Relaxed crystal structures

NpOS (P4/nmm), relaxed in r2SCAN:
{"group": "P4/nmm", "origin": 2, "cell": {"a": 3.821, "c": 6.723}, "sites": [["Np", "2c", 0.25, 0.25, 0.1966], ["O", "2a", 0.75, 0.25, 0], ["S", "2c", 0.25, 0.25, 0.6347]]}

TaON (Pnma), relaxed in r2SCAN:
{"group": "Pnma", "cell": {"a": 5.482, "b": 3.322, "c": 6.23}, "sites": [["Ta", "4c", 0.2332, 0.25, 0.1037], ["N", "4c", 0.3556, 0.25, 0.4216], ["O", "4c", 0.0264, 0.75, 0.344]]}

NpON (P4/nmm), relaxed in r2SCAN:
{"group": "P4/nmm", "origin": 2, "cell": {"a": 3.758, "c": 5.34}, "sites": [["Np", "2c", 0.25, 0.25, 0.261], ["O", "2a", 0.75, 0.25, 0], ["N", "2b", 0.75, 0.25, 0.5]]}
